Relaxed structures: Fm-3m Pd(100) on Pm-3m ScPd3(100)

10 cells of Pd(100) on 5 of ScPd3(100), with [021] along [012]; the film is strained by +1.8% and +1.8% in the plane and −2.8% along its normal. The learned potential PET-MAD placed the film on the substrate, for up to three pairs of terminations. DFT then relaxed up to 6 Å on each side of the interface, with the rest of the substrate held and the rest of the film rigid, and the same atoms of each slab alone.

The interface (Pd105Sc15), relaxed in r2SCAN+rVV10:
120
Lattice="3.9657 7.9315 0 -7.9315 3.9657 0 0 0 34.56" pbc="T T F"
Pd -3.967 1.983 6.576
Pd -0.001 1.983 6.576
Pd -5.951 3.967 6.576
Pd -1.985 3.967 6.576
Pd 1.98 3.967 6.576
Pd -3.967 5.949 6.576
Pd -0.001 5.949 6.576
Pd -1.985 7.932 6.576
Pd 1.98 7.932 6.576
Pd -3.967 9.915 6.576
Sc 0 0.001 8.432
Sc -3.965 3.966 8.432
Sc 0 3.967 8.432
Sc -3.965 7.932 8.432
Sc 0 7.932 8.432
Pd -1.984 1.985 8.505
Pd -5.95 5.95 8.505
Pd -1.984 5.95 8.505
Pd 1.982 5.95 8.505
Pd -1.984 9.916 8.505
Pd -3.966 1.983 10.465
Pd 0 1.983 10.465
Pd -5.95 3.966 10.464
Pd -1.984 3.966 10.464
Pd 1.982 3.966 10.464
Pd -3.966 5.949 10.465
Pd 0 5.949 10.465
Pd -1.984 7.932 10.464
Pd 1.982 7.932 10.464
Pd -3.966 9.915 10.465
Sc -0.006 0.005 12.402
Pd -1.988 1.967 12.428
Sc -3.972 3.961 12.402
Sc 0.005 3.971 12.401
Pd -5.948 5.95 12.414
Pd -1.984 5.964 12.431
Pd 1.968 5.95 12.429
Sc -3.962 7.926 12.402
Sc -0.002 7.932 12.407
Pd -1.967 9.912 12.43
Pd -1.984 3.961 14.327
Pd -3.967 9.91 14.327
Pd 0.026 1.989 14.392
Pd -5.953 3.994 14.394
Pd -3.997 5.944 14.402
Pd 0.008 5.973 14.417
Pd -5.943 7.902 14.4
Pd -1.963 7.926 14.428
Pd 1.957 7.942 14.421
Pd -0.008 9.892 14.432
Pd -1.913 2.058 16.323
Sc -3.943 3.916 16.314
Sc -0.022 4.026 16.307
Pd -2.033 5.864 16.301
Pd 2.056 5.897 16.308
Sc -3.911 7.949 16.326
Sc 3.913 7.903 16.295
Pd -2.069 9.981 16.315
Pd -5.971 5.944 16.519
Sc -0.014 7.93 16.534
Pd -2.037 3.951 18.389
Pd -4.013 9.898 18.389
Pd 0.301 0.852 18.576
Pd 0.802 3.565 18.59
Pd -4.907 4.301 18.567
Pd 1.042 6.33 18.614
Pd -1.637 6.798 18.635
Pd -4.399 7.04 18.582
Pd 1.498 9.019 18.623
Pd -1.177 9.464 18.643
Pd -0.878 2.386 20.47
Pd -3.614 2.779 20.468
Pd 2.348 4.753 20.464
Pd -0.481 5.105 20.474
Pd -3.223 5.489 20.464
Pd -6.011 5.918 20.518
Pd 2.737 7.488 20.465
Pd -0.058 7.901 20.546
Pd -2.87 8.321 20.477
Pd -2.48 11.064 20.469
Pd 0.324 0.768 22.37
Pd 0.73 3.549 22.369
Pd -2.049 3.939 22.383
Pd -4.825 4.329 22.37
Pd 1.132 6.309 22.372
Pd -1.661 6.709 22.37
Pd -4.422 7.11 22.369
Pd 1.53 9.1 22.37
Pd -1.259 9.501 22.368
Pd -4.032 9.888 22.383
Pd -0.858 2.353 24.233
Pd -3.635 2.749 24.233
Pd 2.314 4.732 24.233
Pd -0.462 5.129 24.233
Pd -3.238 5.525 24.233
Pd -6.014 5.922 24.233
Pd 2.711 7.508 24.233
Pd -0.065 7.905 24.233
Pd -2.841 8.301 24.233
Pd -2.445 11.077 24.233
Pd 0.332 0.767 26.107
Pd 0.728 3.543 26.107
Pd -2.048 3.939 26.107
Pd -4.824 4.336 26.107
Pd 1.125 6.319 26.107
Pd -1.651 6.716 26.107
Pd -4.427 7.112 26.107
Pd 1.521 9.095 26.107
Pd -1.255 9.492 26.107
Pd -4.031 9.888 26.107
Pd -0.857 2.353 27.971
Pd -3.633 2.75 27.971
Pd 2.316 4.733 27.971
Pd -0.46 5.13 27.971
Pd -3.236 5.526 27.971
Pd -6.012 5.923 27.971
Pd 2.713 7.509 27.971
Pd -0.063 7.906 27.971
Pd -2.839 8.302 27.971
Pd -2.443 11.078 27.971

The strained slab of Fm-3m Pd(100) alone (Pd60), relaxed in r2SCAN+rVV10:
60
Lattice="3.9657 7.9315 0 -7.9315 3.9657 0 0 0 22.4" pbc="T T F"
Pd 0.331 0.767 6.523
Pd 0.728 3.543 6.523
Pd -2.048 3.94 6.525
Pd -4.824 4.335 6.523
Pd 1.124 6.321 6.524
Pd -1.649 6.717 6.524
Pd -4.427 7.112 6.523
Pd 1.519 9.095 6.524
Pd -1.254 9.489 6.524
Pd -4.031 9.888 6.525
Pd -0.861 2.352 8.388
Pd -3.638 2.748 8.389
Pd 2.311 4.731 8.388
Pd -0.464 5.128 8.389
Pd -3.241 5.526 8.388
Pd -6.016 5.921 8.388
Pd 2.708 7.508 8.389
Pd -0.068 7.904 8.392
Pd -2.843 8.3 8.389
Pd -2.447 11.077 8.388
Pd 0.327 0.765 10.263
Pd 0.724 3.541 10.263
Pd -2.052 3.937 10.263
Pd -4.828 4.334 10.263
Pd 1.121 6.316 10.264
Pd -1.656 6.713 10.264
Pd -4.432 7.109 10.263
Pd 1.517 9.093 10.264
Pd -1.26 9.49 10.264
Pd -4.035 9.885 10.263
Pd -0.863 2.349 12.138
Pd -3.639 2.746 12.138
Pd 2.31 4.729 12.138
Pd -0.466 5.126 12.138
Pd -3.242 5.522 12.138
Pd -6.018 5.919 12.138
Pd 2.707 7.505 12.138
Pd -0.069 7.902 12.138
Pd -2.845 8.298 12.138
Pd -2.449 11.074 12.138
Pd 0.327 0.764 14.013
Pd 0.724 3.54 14.013
Pd -2.052 3.936 14.013
Pd -4.828 4.333 14.013
Pd 1.121 6.316 14.013
Pd -1.655 6.712 14.013
Pd -4.431 7.109 14.013
Pd 1.517 9.092 14.013
Pd -1.259 9.488 14.013
Pd -4.035 9.885 14.013
Pd -0.861 2.35 15.877
Pd -3.637 2.747 15.877
Pd 2.312 4.73 15.877
Pd -0.464 5.126 15.877
Pd -3.24 5.523 15.877
Pd -6.016 5.919 15.877
Pd 2.708 7.506 15.877
Pd -0.067 7.902 15.877
Pd -2.844 8.299 15.877
Pd -2.447 11.075 15.877

The interface (Pd105Sc15), relaxed in r2SCAN+rVV10:
120
Lattice="3.9657 7.9315 0 -7.9315 3.9657 0 0 0 34.56" pbc="T T F"
Sc 0 0 6.585
Pd -1.988 1.98 6.589
Sc -3.965 3.966 6.585
Sc 0 3.966 6.585
Pd -5.954 5.946 6.589
Pd -1.988 5.946 6.589
Pd 1.978 5.946 6.589
Sc -3.965 7.931 6.585
Sc 0 7.931 6.585
Pd -1.988 9.912 6.589
Pd -0.002 1.98 8.506
Pd -5.949 3.965 8.506
Pd -1.983 3.965 8.506
Pd 1.983 3.965 8.506
Pd -3.967 5.946 8.506
Pd -0.001 5.946 8.506
Pd -1.983 7.931 8.506
Pd 1.982 7.931 8.506
Pd -3.967 9.912 8.506
Pd -0.001 9.912 8.506
Pd -1.984 1.984 10.498
Sc -3.966 3.964 10.52
Sc 0 3.964 10.52
Pd -5.949 5.95 10.498
Pd -1.983 5.95 10.498
Pd 1.982 5.95 10.498
Sc -3.966 7.93 10.52
Sc 0 7.93 10.52
Sc 3.966 7.93 10.52
Pd -1.984 9.915 10.498
Pd 0.01 1.984 12.455
Pd -5.954 3.966 12.46
Pd -1.986 3.979 12.476
Pd -3.97 5.949 12.479
Pd -0.015 5.95 12.455
Pd -5.949 7.92 12.473
Pd -1.982 7.934 12.456
Pd 1.981 7.934 12.459
Pd -3.968 9.921 12.47
Pd 0.001 9.91 12.468
Pd -1.942 1.968 14.388
Sc -4.004 3.969 14.431
Pd 1.938 5.965 14.377
Sc -3.936 7.928 14.436
Pd -1.981 9.909 14.423
Sc -7.909 4.005 14.493
Sc 0 3.964 14.461
Pd -5.984 5.908 14.48
Pd -1.963 6.003 14.47
Sc -0.031 7.905 14.497
Pd -3.865 1.965 16.284
Pd -2.059 3.967 16.262
Pd -3.975 5.942 16.331
Pd 1.977 7.924 16.325
Pd -5.873 7.96 16.282
Pd -4.063 9.948 16.264
Pd -0.046 2.098 16.504
Pd -5.914 3.809 16.491
Pd 0.028 5.852 16.46
Pd -2.036 8.087 16.524
Pd -1.847 1.446 18.512
Pd -4.133 4.419 18.51
Pd 1.83 6.361 18.479
Pd -3.816 7.361 18.539
Pd -6.954 4.894 18.649
Pd -1.022 6.873 18.646
Pd 1.312 3.643 18.675
Pd -1.336 4.148 18.678
Pd -0.68 9.624 18.675
Pd -3.307 10.074 18.672
Pd 3.312 7.671 20.448
Pd 0.624 8.059 20.444
Pd -0.238 2.49 20.524
Pd -3.002 2.913 20.501
Pd -5.755 3.342 20.529
Pd 0.213 5.32 20.512
Pd -2.627 5.685 20.483
Pd -5.332 6.08 20.481
Pd -2.202 8.434 20.533
Pd -4.966 8.864 20.499
Pd -1.811 1.318 22.373
Pd 1.374 3.702 22.37
Pd -1.403 4.106 22.371
Pd -4.18 4.5 22.388
Pd -6.967 4.898 22.371
Pd 1.778 6.488 22.374
Pd -0.994 6.874 22.37
Pd -3.782 7.273 22.385
Pd -0.608 9.642 22.369
Pd -3.388 10.062 22.37
Pd -0.213 2.515 24.236
Pd -2.989 2.912 24.236
Pd -5.765 3.308 24.236
Pd 0.183 5.291 24.236
Pd -2.593 5.688 24.236
Pd -5.369 6.085 24.236
Pd 3.356 7.671 24.236
Pd 0.58 8.067 24.236
Pd -2.196 8.464 24.236
Pd -4.972 8.861 24.236
Pd -1.799 1.326 26.11
Pd 1.373 3.705 26.11
Pd -1.403 4.102 26.11
Pd -4.179 4.498 26.11
Pd -6.955 4.895 26.11
Pd 1.77 6.481 26.11
Pd -1.006 6.878 26.11
Pd -3.782 7.275 26.11
Pd -0.61 9.654 26.11
Pd -3.386 10.051 26.11
Pd -0.211 2.516 27.975
Pd -2.987 2.913 27.975
Pd -5.763 3.309 27.975
Pd 0.185 5.292 27.975
Pd -2.591 5.689 27.975
Pd -5.367 6.085 27.975
Pd 3.358 7.671 27.975
Pd 0.582 8.068 27.975
Pd -2.194 8.465 27.975
Pd -4.97 8.861 27.975
